Relaxed point defects in Sr2SeBr2 (P-3m1)

Each is one defect in a periodic cell, named by the atoms that it adds and removes. Nearby atoms may have rearranged, and its site needn't be the most stable one. Unless it was free, the lattice is the bulk crystal's, which may come from another functional.

Y in place of one Sr atom (Br20Se10Sr19Y, atomic moments summing to 0.5 μB), relaxed in HSE06:
50
Lattice="11.2319 -3.8909 0 6.7392 3.8909 -9.6295 4.4928 7.7817 9.6295" pbc="T T T"
Sr 13.497 2.612 -7.852
Sr 8.967 2.623 -7.843
Br 15.975 1.46 -6.48
Br 8.707 5.333 -6.462
Br 11.233 1.342 -6.291
Br 11.237 -1.288 -3.499
Br 4.491 2.638 -3.335
Br 8.984 2.617 -3.335
Br 13.51 2.572 -3.332
Br 17.97 2.591 -3.285
Br 11.217 6.464 -3.328
Br 15.742 6.475 -3.33
Sr 11.231 1.236 -1.812
Sr 2.189 1.34 -1.811
Sr 6.727 1.314 -1.767
Sr 13.479 5.176 -1.764
Sr 11.225 9.073 -1.772
Sr 15.734 1.307 -1.719
Sr 8.979 5.184 -1.729
Sr 17.969 5.188 -1.733
Se 11.231 -3.887 0.003
Se 4.47 0.022 0.002
Se 8.986 0.01 0.004
Se 13.466 -0.005 0.025
Se 6.733 3.878 0.047
Se 11.233 3.857 0.014
Se 15.711 3.895 0.047
Se 8.988 7.791 0.033
Se 13.478 7.784 0.01
Se 17.992 7.801 0.017
Y 11.224 -1.295 1.363
Sr 4.459 2.584 1.817
Sr 8.994 2.553 1.812
Sr 13.454 2.562 1.818
Sr 6.736 6.482 1.824
Sr 11.232 6.485 1.791
Sr 15.719 6.498 1.811
Sr 20.239 6.514 1.801
Br 11.222 0.984 3.18
Br 6.715 1.291 3.377
Br 4.481 5.179 3.382
Br 8.996 5.161 3.356
Br 13.459 5.169 3.357
Br 17.99 5.209 3.353
Br 11.235 9.082 3.364
Br 13.459 2.589 6.296
Br 6.737 6.489 6.302
Br 11.235 6.5 6.305
Sr 13.542 5.23 7.822
Sr 8.989 5.193 7.865

Y in place of one Sr atom (Br20Se10Sr19Y, charge -1, atomic moments summing to 0.8 μB), relaxed in HSE06:
50
Lattice="11.2319 -3.8909 0 6.7392 3.8909 -9.6295 4.4928 7.7817 9.6295" pbc="T T T"
Sr 8.973 2.642 -7.86
Sr 13.562 2.603 -7.881
Br 8.704 5.325 -6.472
Br 15.957 1.456 -6.367
Br 11.257 1.36 -6.313
Br 11.217 -1.306 -3.532
Br 4.484 2.624 -3.326
Br 8.991 2.625 -3.349
Br 13.494 2.581 -3.317
Br 17.973 2.6 -3.262
Br 11.218 6.462 -3.316
Br 15.736 6.477 -3.319
Sr 11.218 1.2 -1.794
Sr 2.162 1.337 -1.793
Sr 6.738 1.308 -1.764
Sr 11.233 9.093 -1.768
Sr 15.716 1.294 -1.715
Sr 8.98 5.174 -1.72
Sr 13.479 5.174 -1.747
Sr 17.981 5.204 -1.723
Se 4.482 0.024 0.003
Se 13.46 -0.01 0.011
Se 8.943 0.095 -0.02
Se 6.72 3.898 0.049
Se 11.236 3.864 0.018
Se 8.991 7.787 0.035
Se 13.489 7.767 0.013
Se 17.96 7.79 0.023
Se 11.287 11.596 -0.024
Se 15.715 3.892 0.054
Y 11.127 -1.353 1.311
Sr 8.995 2.541 1.796
Sr 13.437 2.526 1.81
Sr 4.432 2.578 1.804
Sr 6.742 6.483 1.821
Sr 11.231 6.489 1.788
Sr 15.72 6.499 1.827
Sr 20.263 6.591 1.763
Br 11.206 0.984 3.169
Br 13.451 5.149 3.338
Br 18.026 5.223 3.327
Br 11.23 9.09 3.348
Br 6.704 1.291 3.366
Br 4.484 5.177 3.382
Br 8.998 5.159 3.353
Br 13.456 2.619 6.315
Br 6.753 6.482 6.277
Br 11.262 6.477 6.317
Sr 8.999 5.21 7.875
Sr 13.587 5.256 7.958

Y in place of one Sr atom (Br20Se10Sr19Y, charge -2, atomic moments summing to 1.2 μB), relaxed in HSE06:
50
Lattice="11.2319 -3.8909 0 6.7392 3.8909 -9.6295 4.4928 7.7817 9.6295" pbc="T T T"
Sr 13.558 2.613 -7.876
Sr 8.944 2.706 -7.89
Br 15.959 1.459 -6.41
Br 8.727 5.339 -6.397
Br 11.221 1.371 -6.341
Br 11.234 -1.295 -3.529
Br 4.487 2.594 -3.336
Br 9.019 2.599 -3.322
Br 13.473 2.583 -3.323
Br 17.971 2.602 -3.256
Br 11.227 6.483 -3.296
Br 15.731 6.483 -3.3
Sr 6.743 1.293 -1.751
Sr 11.239 1.166 -1.685
Sr 15.702 1.271 -1.716
Sr 2.15 1.369 -1.696
Sr 8.979 5.163 -1.725
Sr 13.475 5.157 -1.735
Sr 17.982 5.2 -1.711
Sr 11.231 9.127 -1.746
Se 4.483 0.008 0.004
Se 8.91 0.022 -0.032
Se 13.554 0.035 -0.01
Se 6.748 3.889 0.043
Se 11.23 3.888 0.021
Se 8.986 7.773 0.039
Se 13.483 7.774 0.018
Se 17.963 7.792 0.019
Se 11.214 11.623 -0.033
Se 15.726 3.904 0.054
Y 11.237 -1.276 1.279
Sr 9.023 2.49 1.758
Sr 13.401 2.484 1.774
Sr 4.4 2.571 1.762
Sr 6.733 6.461 1.809
Sr 11.23 6.485 1.784
Sr 15.718 6.501 1.821
Sr 20.272 6.596 1.763
Br 11.208 1.005 3.253
Br 8.996 5.127 3.337
Br 13.456 5.133 3.322
Br 18.024 5.21 3.31
Br 11.244 9.091 3.34
Br 6.701 1.313 3.352
Br 4.474 5.171 3.369
Br 13.446 2.601 6.295
Br 6.752 6.505 6.289
Br 11.239 6.473 6.28
Sr 8.99 5.224 7.887
Sr 13.569 5.252 7.904

Lu in place of one Sr atom (Br20LuSe10Sr19, charge -1, atomic moments summing to 0.7 μB), loosely relaxed in r2SCAN+rVV10:
50
Lattice="11.2319 -3.8909 0 6.7392 3.8909 -9.6295 4.4928 7.7817 9.6295" pbc="T T T"
Sr 13.55 2.606 -7.871
Sr 8.962 2.654 -7.865
Br 8.646 5.365 -6.494
Br 16.035 1.499 -6.432
Br 11.243 1.372 -6.3
Br 11.214 -1.306 -3.523
Br 8.985 2.629 -3.361
Br 4.512 2.63 -3.334
Br 13.514 2.578 -3.332
Br 17.957 2.59 -3.265
Br 11.205 6.476 -3.318
Br 15.751 6.472 -3.33
Sr 11.225 1.213 -1.799
Sr 2.186 1.338 -1.807
Sr 6.756 1.308 -1.735
Sr 15.715 1.284 -1.688
Sr 8.974 5.176 -1.71
Sr 13.48 5.181 -1.75
Sr 17.978 5.193 -1.71
Sr 11.228 9.104 -1.744
Se 0.026 0.001 -0.013
Se 4.483 0.024 0.008
Se 8.986 0.032 -0.006
Se 13.436 -0.029 0.019
Se 11.239 3.86 0.016
Se 13.484 7.777 0.025
Se 17.966 7.797 0.021
Se 6.723 3.892 0.066
Se 15.714 3.892 0.065
Se 8.991 7.79 0.051
Lu 11.166 -1.325 1.27
Sr 8.999 2.531 1.788
Sr 13.438 2.522 1.806
Sr 4.428 2.578 1.81
Sr 6.744 6.475 1.837
Sr 11.228 6.48 1.796
Sr 15.719 6.502 1.836
Sr 20.255 6.584 1.771
Br 11.214 0.916 3.141
Br 13.45 5.138 3.35
Br 18.029 5.222 3.348
Br 6.71 1.295 3.379
Br 9.003 5.14 3.371
Br 4.475 5.173 3.394
Br 11.23 9.095 3.351
Br 13.447 2.594 6.29
Br 6.739 6.479 6.27
Br 11.243 6.497 6.297
Sr 8.993 5.207 7.878
Sr 13.553 5.238 7.902

Lu in place of one Sr atom (Br20LuSe10Sr19, charge -3, atomic moments summing to 0.8 μB), relaxed in r2SCAN+rVV10:
50
Lattice="11.2319 -3.8909 0 6.7392 3.8909 -9.6295 4.4928 7.7817 9.6295" pbc="T T T"
Sr 13.544 2.618 -7.892
Sr 8.935 2.698 -7.909
Br 16.036 1.499 -6.475
Br 8.672 5.373 -6.427
Br 11.222 1.385 -6.321
Br 11.24 -1.294 -3.518
Br 4.506 2.603 -3.342
Br 8.997 2.605 -3.336
Br 13.5 2.568 -3.344
Br 11.205 6.491 -3.3
Br 15.74 6.477 -3.32
Br 17.932 2.586 -3.247
Sr 11.249 1.194 -1.696
Sr 6.759 1.29 -1.699
Sr 15.69 1.254 -1.652
Sr 2.179 1.363 -1.7
Sr 8.969 5.171 -1.697
Sr 13.479 5.163 -1.725
Sr 17.981 5.195 -1.688
Sr 11.229 9.146 -1.704
Se 11.203 -3.86 -0.014
Se 4.478 0.009 0.009
Se 8.983 -0.025 -0.01
Se 13.495 0.003 0.013
Se 11.23 3.879 0.013
Se 8.983 7.776 0.045
Se 13.482 7.78 0.024
Se 17.971 7.8 0.016
Se 6.749 3.877 0.065
Se 15.724 3.906 0.064
Lu 11.255 -1.273 1.248
Sr 9.02 2.492 1.747
Sr 20.263 6.581 1.741
Sr 13.405 2.49 1.752
Sr 4.403 2.567 1.752
Sr 6.73 6.453 1.799
Sr 11.225 6.478 1.762
Sr 15.721 6.506 1.806
Br 11.219 0.94 3.211
Br 13.46 5.139 3.331
Br 18.034 5.205 3.325
Br 11.243 9.095 3.346
Br 6.714 1.312 3.377
Br 9.003 5.132 3.355
Br 4.468 5.169 3.379
Br 13.436 2.578 6.274
Br 6.739 6.492 6.278
Br 11.22 6.492 6.272
Sr 8.989 5.222 7.908
Sr 13.552 5.242 7.874

Lu in place of one Sr atom (Br20LuSe10Sr19, charge -2, atomic moments summing to 1.1 μB), relaxed in r2SCAN+rVV10:
50
Lattice="11.2319 -3.8909 0 6.7392 3.8909 -9.6295 4.4928 7.7817 9.6295" pbc="T T T"
Sr 13.562 2.611 -7.87
Sr 8.956 2.69 -7.882
Br 16.044 1.495 -6.464
Br 8.671 5.367 -6.433
Br 11.234 1.374 -6.315
Br 11.249 -1.298 -3.505
Br 4.519 2.598 -3.339
Br 9.019 2.607 -3.331
Br 13.511 2.571 -3.339
Br 11.224 6.484 -3.29
Br 15.756 6.468 -3.308
Br 17.953 2.582 -3.245
Sr 11.257 1.191 -1.706
Sr 6.765 1.29 -1.717
Sr 15.7 1.251 -1.667
Sr 2.188 1.357 -1.708
Sr 8.977 5.167 -1.703
Sr 13.489 5.154 -1.727
Sr 17.987 5.179 -1.69
Sr 11.239 9.131 -1.716
Se 11.216 -3.878 -0.008
Se 4.491 0.002 0.014
Se 8.986 -0.024 -0.007
Se 13.51 0.004 0.014
Se 11.24 3.876 0.026
Se 13.491 7.776 0.034
Se 17.978 7.79 0.024
Se 6.759 3.875 0.07
Se 15.737 3.895 0.076
Se 8.995 7.77 0.06
Lu 11.263 -1.279 1.252
Sr 9.026 2.494 1.769
Sr 13.417 2.486 1.775
Sr 4.413 2.564 1.769
Sr 6.748 6.453 1.831
Sr 11.238 6.476 1.794
Sr 15.729 6.496 1.836
Sr 20.279 6.582 1.77
Br 11.22 0.927 3.206
Br 13.463 5.122 3.344
Br 18.04 5.207 3.336
Br 6.712 1.306 3.372
Br 9.013 5.115 3.366
Br 4.475 5.158 3.382
Br 11.253 9.092 3.354
Br 13.449 2.571 6.288
Br 6.753 6.493 6.286
Br 11.236 6.487 6.282
Sr 8.995 5.21 7.898
Sr 13.554 5.229 7.869

Lu in place of one Sr atom (Br20LuSe10Sr19, atomic moments summing to 0.4 μB), relaxed in r2SCAN+rVV10:
50
Lattice="11.2319 -3.8909 0 6.7392 3.8909 -9.6295 4.4928 7.7817 9.6295" pbc="T T T"
Sr 8.96 2.643 -7.851
Sr 13.509 2.616 -7.862
Br 16.038 1.502 -6.526
Br 8.642 5.373 -6.502
Br 11.233 1.378 -6.287
Br 11.237 -1.282 -3.533
Br 8.973 2.635 -3.356
Br 4.511 2.663 -3.354
Br 13.54 2.571 -3.35
Br 17.964 2.592 -3.283
Br 11.203 6.464 -3.335
Br 15.751 6.464 -3.345
Sr 2.202 1.338 -1.853
Sr 11.235 1.246 -1.843
Sr 6.734 1.321 -1.761
Sr 13.478 5.178 -1.762
Sr 11.218 9.07 -1.761
Sr 15.74 1.308 -1.698
Sr 8.974 5.187 -1.715
Sr 17.966 5.185 -1.716
Se 11.238 -3.854 -0.016
Se 4.471 0.021 -0.009
Se 9.015 -0.003 -0.01
Se 13.438 -0.025 0.013
Se 11.231 3.853 0.012
Se 13.48 7.785 0.023
Se 17.991 7.805 0.017
Se 6.731 3.875 0.064
Se 15.706 3.897 0.067
Se 8.985 7.793 0.05
Lu 11.223 -1.299 1.286
Sr 8.998 2.539 1.813
Sr 13.442 2.546 1.812
Sr 4.444 2.578 1.813
Sr 11.229 6.479 1.806
Sr 15.724 6.506 1.844
Sr 20.248 6.533 1.795
Sr 6.731 6.472 1.852
Br 11.22 0.904 3.133
Br 6.709 1.29 3.383
Br 8.998 5.146 3.374
Br 13.452 5.149 3.366
Br 4.462 5.166 3.395
Br 18.02 5.209 3.367
Br 11.237 9.089 3.366
Br 13.449 2.567 6.281
Br 6.729 6.467 6.285
Br 11.226 6.514 6.291
Sr 13.543 5.227 7.789
Sr 8.991 5.186 7.862

Lu in place of one Sr atom (Br38LuSe19Sr37, charge +1), relaxed in r2SCAN+rVV10:
95
Lattice="2.2464 -11.6726 -9.6295 -8.9856 -7.7817 9.6295 -15.7247 3.8909 0" pbc="T T T"
Sr 0.004 -12.935 -7.853
Sr -6.721 -9.088 -7.861
Sr -2.214 -9.098 -7.851
Sr -11.226 -9.046 -7.848
Br 0.324 -10.19 -6.467
Br -11.559 -6.302 -6.462
Br -4.456 -10.376 -6.289
Br -13.477 -10.325 -6.293
Br -8.991 -10.332 -6.283
Br -6.767 -6.501 -6.276
Br -13.465 -12.961 -3.361
Br -9.018 -12.958 -3.38
Br -4.438 -12.963 -3.371
Br -17.933 -12.926 -3.376
Br -15.73 -9.062 -3.372
Br -11.244 -9.056 -3.376
Br -6.736 -9.098 -3.359
Br -2.209 -9.1 -3.379
Br -9.024 -5.221 -3.392
Br -4.482 -5.199 -3.367
Br 0.031 -5.192 -3.385
Br -11.274 -1.315 -3.388
Br -13.495 -5.193 -3.324
Sr -6.731 -14.227 -1.901
Sr -15.707 -14.264 -1.791
Sr -11.236 -14.255 -1.788
Sr -17.948 -10.365 -1.772
Sr -13.481 -10.371 -1.785
Sr -8.998 -10.363 -1.789
Sr -4.475 -10.364 -1.787
Sr -11.25 -6.484 -1.759
Sr -6.745 -6.488 -1.804
Sr -2.228 -6.489 -1.8
Sr -13.485 -2.603 -1.759
Sr -9.001 -2.61 -1.817
Sr -4.495 -2.604 -1.801
Sr 0.007 -2.612 -1.793
Sr -15.722 -6.492 -1.749
Se -6.733 -19.295 -0.016
Se -17.984 -15.552 -0.014
Se -13.442 -15.571 0
Se -8.844 -15.642 -0.013
Se -20.347 -11.75 -0.004
Se -15.746 -11.688 0.016
Se -11.218 -11.702 0.01
Se -6.738 -11.702 -0.011
Se -17.993 -7.811 0.023
Se -13.483 -7.805 0.023
Se -8.987 -7.784 0.004
Se -4.484 -7.774 -0.008
Se -15.735 -3.886 0.017
Se -11.227 -3.881 0.01
Se -6.74 -3.89 -0.017
Se -2.228 -3.859 -0.004
Se -13.486 0.037 0.006
Se -8.984 0.001 -0.025
Se -4.462 0.019 -0.025
Lu -22.46 -12.971 1.427
Sr -17.994 -12.995 1.796
Sr -13.476 -12.985 1.806
Sr -8.958 -12.989 1.785
Sr -20.248 -9.095 1.795
Sr -15.729 -9.091 1.817
Sr -11.224 -9.093 1.802
Sr -6.733 -9.071 1.77
Sr -17.98 -5.186 1.805
Sr -13.477 -5.188 1.798
Sr -8.98 -5.18 1.795
Sr -4.486 -5.173 1.783
Sr -15.724 -1.285 1.801
Sr -11.227 -1.282 1.788
Sr -6.738 -1.296 1.756
Br -22.467 -10.754 3.167
Br -11.195 -14.295 3.34
Br -18.012 -10.406 3.347
Br -8.954 -10.413 3.346
Br -13.471 -2.58 3.348
Br -4.473 -2.551 3.338
Br -13.474 -10.395 3.365
Br -20.24 -6.515 3.358
Br -15.729 -6.488 3.362
Br -11.227 -6.494 3.366
Br -6.721 -6.486 3.359
Br -17.971 -2.581 3.361
Br -8.972 -2.569 3.357
Br -11.209 -9.118 6.245
Br -22.479 -5.216 6.249
Br -8.972 -5.18 6.21
Br -13.497 -5.148 6.246
Br -15.727 -9.084 6.258
Br -17.977 -5.177 6.265
Sr -11.252 -6.498 7.715
Sr -22.423 -2.604 7.727
Sr -20.217 -6.496 7.825
Sr -15.727 -6.487 7.82

Lu in place of one Sr atom (Br20LuSe10Sr19, charge +1), relaxed in HSE06:
50
Lattice="11.2319 -3.8909 0 6.7392 3.8909 -9.6295 4.4928 7.7817 9.6295" pbc="T T T"
Sr 13.505 2.585 -7.854
Sr 8.986 2.625 -7.847
Br 16.023 1.483 -6.468
Br 8.664 5.353 -6.457
Br 11.239 1.352 -6.276
Br 11.237 -1.287 -3.395
Br 4.532 2.671 -3.352
Br 13.564 2.592 -3.345
Br 17.968 2.588 -3.272
Br 8.949 2.654 -3.348
Br 11.207 6.445 -3.33
Br 15.75 6.466 -3.327
Sr 2.282 1.291 -1.891
Sr 11.237 1.343 -1.891
Sr 6.73 1.332 -1.767
Sr 13.484 5.188 -1.754
Sr 11.216 9.044 -1.785
Sr 15.75 1.314 -1.704
Sr 8.97 5.201 -1.701
Sr 17.955 5.171 -1.71
Se 11.234 -3.74 -0.017
Se 9.116 -0.069 -0.012
Se 13.35 -0.077 0.007
Se 4.495 0.018 0.007
Se 11.229 3.861 0.025
Se 13.465 7.804 0.023
Se 17.984 7.798 0.021
Se 6.726 3.865 0.071
Se 15.701 3.878 0.071
Se 8.991 7.807 0.054
Lu 11.23 -1.301 1.44
Sr 4.466 2.57 1.825
Sr 9 2.565 1.816
Sr 13.442 2.574 1.817
Sr 11.23 6.495 1.813
Sr 15.706 6.495 1.83
Sr 20.227 6.523 1.796
Sr 6.739 6.488 1.864
Br 11.22 0.928 3.178
Br 6.729 1.267 3.347
Br 11.239 9.12 3.337
Br 9.005 5.147 3.37
Br 4.451 5.162 3.358
Br 13.449 5.159 3.377
Br 17.995 5.235 3.372
Br 13.447 2.529 6.279
Br 6.724 6.444 6.283
Br 11.193 6.54 6.292
Sr 13.446 5.169 7.731
Sr 8.982 5.177 7.866

Lu in place of one Sr atom (Br20LuSe10Sr19, atomic moments summing to 0.4 μB), relaxed in HSE06:
50
Lattice="11.2319 -3.8909 0 6.7392 3.8909 -9.6295 4.4928 7.7817 9.6295" pbc="T T T"
Sr 13.503 2.622 -7.855
Sr 8.964 2.628 -7.847
Br 16.028 1.494 -6.533
Br 8.647 5.364 -6.521
Br 11.236 1.362 -6.29
Br 11.235 -1.289 -3.553
Br 8.978 2.621 -3.333
Br 13.523 2.57 -3.326
Br 17.972 2.598 -3.275
Br 4.495 2.656 -3.334
Br 11.212 6.457 -3.321
Br 15.745 6.47 -3.324
Sr 11.233 1.221 -1.83
Sr 2.18 1.348 -1.836
Sr 6.722 1.32 -1.761
Sr 13.479 5.174 -1.753
Sr 11.225 9.066 -1.762
Sr 15.742 1.313 -1.703
Sr 8.976 5.182 -1.718
Sr 17.968 5.191 -1.714
Se 11.234 -3.865 0.002
Se 4.465 0.026 -0.001
Se 8.999 0.004 -0.003
Se 13.453 -0.017 0.023
Se 11.23 3.85 0.017
Se 8.988 7.79 0.044
Se 13.48 7.782 0.019
Se 17.995 7.807 0.027
Se 6.733 3.877 0.058
Se 15.71 3.898 0.062
Lu 11.219 -1.289 1.289
Sr 8.991 2.544 1.813
Sr 4.451 2.583 1.816
Sr 13.452 2.553 1.815
Sr 6.733 6.477 1.839
Sr 11.233 6.483 1.797
Sr 15.719 6.502 1.832
Sr 20.247 6.522 1.803
Br 11.222 0.923 3.127
Br 6.707 1.294 3.383
Br 4.472 5.173 3.39
Br 8.999 5.152 3.361
Br 13.452 5.155 3.361
Br 18.004 5.211 3.358
Br 11.238 9.084 3.368
Br 13.459 2.581 6.308
Br 6.733 6.479 6.308
Br 11.233 6.506 6.315
Sr 13.556 5.238 7.805
Sr 8.991 5.189 7.873

Lu in place of one Sr atom (Br20LuSe10Sr19, charge -1, atomic moments summing to 0.7 μB), loosely relaxed in HSE06:
50
Lattice="11.2319 -3.8909 0 6.7392 3.8909 -9.6295 4.4928 7.7817 9.6295" pbc="T T T"
Sr 8.967 2.648 -7.869
Sr 13.561 2.604 -7.882
Br 8.654 5.357 -6.515
Br 16.018 1.492 -6.418
Br 11.252 1.37 -6.313
Br 11.216 -1.307 -3.543
Br 4.5 2.629 -3.316
Br 8.986 2.625 -3.347
Br 13.506 2.577 -3.311
Br 17.965 2.595 -3.254
Br 11.211 6.472 -3.304
Br 15.743 6.476 -3.315
Sr 11.219 1.199 -1.799
Sr 2.169 1.337 -1.804
Sr 6.75 1.307 -1.741
Sr 15.716 1.289 -1.693
Sr 8.977 5.173 -1.71
Sr 13.479 5.177 -1.746
Sr 17.979 5.199 -1.71
Sr 11.232 9.103 -1.747
Se 4.482 0.027 0.009
Se 13.438 -0.026 0.02
Se 8.972 0.06 -0.011
Se 11.239 3.86 0.02
Se 8.991 7.788 0.047
Se 13.488 7.769 0.018
Se 17.961 7.792 0.024
Se 6.721 3.897 0.063
Se 15.714 3.893 0.064
Lu 11.14 -1.344 1.265
Sr 8.996 2.532 1.79
Sr 13.439 2.524 1.809
Sr 4.431 2.578 1.809
Sr 6.742 6.479 1.835
Sr 11.231 6.486 1.793
Sr 15.717 6.502 1.833
Sr 20.262 6.594 1.764
Br 11.212 0.923 3.122
Br 13.45 5.143 3.345
Br 18.029 5.229 3.332
Br 11.231 9.095 3.345
Br 6.706 1.29 3.372
Br 9.003 5.146 3.359
Br 4.478 5.174 3.389
Br 13.453 2.604 6.312
Br 6.743 6.477 6.278
Br 11.251 6.49 6.313
Sr 8.997 5.212 7.881
Sr 13.573 5.251 7.928
Se 4.534 7.753 9.611

Lu in place of one Sr atom (Br20LuSe10Sr19, charge -2, atomic moments summing to 1 μB), relaxed in HSE06:
50
Lattice="11.2319 -3.8909 0 6.7392 3.8909 -9.6295 4.4928 7.7817 9.6295" pbc="T T T"
Sr 13.563 2.611 -7.874
Sr 8.953 2.7 -7.89
Br 16.028 1.486 -6.466
Br 8.681 5.365 -6.434
Br 11.231 1.371 -6.329
Br 11.247 -1.301 -3.52
Br 4.514 2.595 -3.326
Br 9.02 2.598 -3.313
Br 13.504 2.573 -3.323
Br 11.23 6.486 -3.276
Br 15.748 6.473 -3.29
Br 17.966 2.589 -3.238
Sr 11.257 1.176 -1.697
Sr 6.76 1.285 -1.72
Sr 15.704 1.255 -1.677
Sr 2.178 1.36 -1.701
Sr 13.486 5.15 -1.726
Sr 8.983 5.16 -1.706
Sr 17.99 5.186 -1.691
Sr 11.24 9.134 -1.718
Se 4.493 0.001 0.016
Se 8.967 -0.015 -0.014
Se 13.526 0.012 0.011
Se 11.24 3.88 0.028
Se 13.492 7.77 0.03
Se 17.974 7.788 0.029
Se 6.763 3.879 0.066
Se 15.738 3.899 0.073
Se 8.997 7.765 0.057
Lu 11.261 -1.277 1.252
Sr 9.033 2.484 1.765
Sr 13.413 2.483 1.776
Sr 4.41 2.562 1.765
Sr 6.746 6.452 1.83
Sr 11.24 6.477 1.794
Sr 15.725 6.496 1.834
Sr 20.279 6.584 1.768
Br 11.224 0.935 3.211
Br 13.464 5.124 3.34
Br 18.035 5.209 3.325
Br 11.256 9.091 3.345
Br 6.713 1.305 3.364
Br 9.013 5.114 3.355
Br 4.477 5.159 3.377
Br 13.453 2.578 6.298
Br 6.754 6.493 6.296
Br 11.24 6.481 6.286
Sr 8.997 5.219 7.9
Sr 13.563 5.237 7.88
Se 15.705 3.889 9.614
